Relaxed crystal structures

La2Pd12Au5 (R-3m), relaxed in r2SCAN:
{"group": "R-3m", "cell": {"a": 9.254, "c": 13.736}, "sites": [["La", "6c", 0, 0, 0.3437], ["Pd", "18f", 0.3024, 0, 0], ["Pd", "18h", 0.1627, 0.8373, 0.4845], ["Au", "6c", 0, 0, 0.0997], ["Au", "9d", 0.5, 0, 0.5]]}

KLaPd2 (Pmmn), relaxed in r2SCAN:
{"group": "Pmmn", "origin": 2, "cell": {"a": 4.208, "b": 4.559, "c": 11.769}, "sites": [["K", "2a", 0.25, 0.25, 0.1093], ["La", "2b", 0.25, 0.75, 0.3907], ["Pd", "2a", 0.25, 0.25, 0.7775], ["Pd", "2b", 0.25, 0.75, 0.6449]]}

LaPd5Te2 (I4/mmm), relaxed in r2SCAN:
{"group": "I4/mmm", "cell": {"a": 4.193, "c": 19.404}, "sites": [["La", "2a", 0, 0, 0], ["Pd", "2b", 0, 0, 0.5], ["Pd", "8g", 0, 0.5, 0.1096], ["Te", "4e", 0, 0, 0.1958]]}

LaPd4Te2 (P42/mnm), relaxed in r2SCAN:
{"group": "P4_2/mnm", "cell": {"a": 8.071, "c": 4.36}, "sites": [["La", "2b", 0, 0, 0.5], ["Pd", "8i", 0.098, 0.3529, 0], ["Te", "4g", 0.2169, 0.7831, 0]]}

NaLa2Pd3 (Cmcm), relaxed in r2SCAN:
{"group": "Cmcm", "cell": {"a": 4.02, "b": 33.256, "c": 4.448}, "sites": [["Na", "4c", 0, 0.7183, 0.25], ["La", "4c", 0, 0.0469, 0.25], ["La", "4c", 0, 0.3722, 0.25], ["Pd", "4c", 0, 0.1389, 0.25], ["Pd", "4c", 0, 0.4707, 0.25], ["Pd", "4c", 0, 0.8102, 0.25]]}

SrLaPd2 (Pmmn), relaxed in r2SCAN:
{"group": "Pmmn", "origin": 2, "cell": {"a": 4.075, "b": 4.598, "c": 11.349}, "sites": [["Sr", "2a", 0.25, 0.25, 0.1139], ["La", "2b", 0.25, 0.75, 0.386], ["Pd", "2a", 0.25, 0.25, 0.8116], ["Pd", "2b", 0.25, 0.75, 0.6541]]}

BaLaPd2 (P21/m), relaxed in r2SCAN:
{"group": "P2_1/m", "cell": {"a": 7.942, "b": 4.523, "c": 6.207, "beta": 86.77}, "sites": [["La", "2e", 0.1791, 0.25, 0.1374], ["Ba", "2e", 0.6842, 0.25, 0.3638], ["Pd", "2e", 0.0276, 0.25, 0.6647], ["Pd", "2e", 0.5599, 0.25, 0.8776]]}

BaLaPd2 (P4/mmm), relaxed in r2SCAN:
{"group": "P4/mmm", "cell": {"a": 3.76, "c": 7.627}, "sites": [["La", "1a", 0, 0, 0], ["Ba", "1b", 0, 0, 0.5], ["Pd", "2h", 0.5, 0.5, 0.2022]]}

BaLaPd2 (Amm2), relaxed in r2SCAN:
{"group": "Amm2", "cell": {"a": 4.564, "b": 4.114, "c": 12.116}, "sites": [["Ba", "2a", 0, 0, 0.1456], ["La", "2b", 0.5, 0, 0.8809], ["Pd", "2a", 0, 0, 0.4166], ["Pd", "2b", 0.5, 0, 0.566]]}
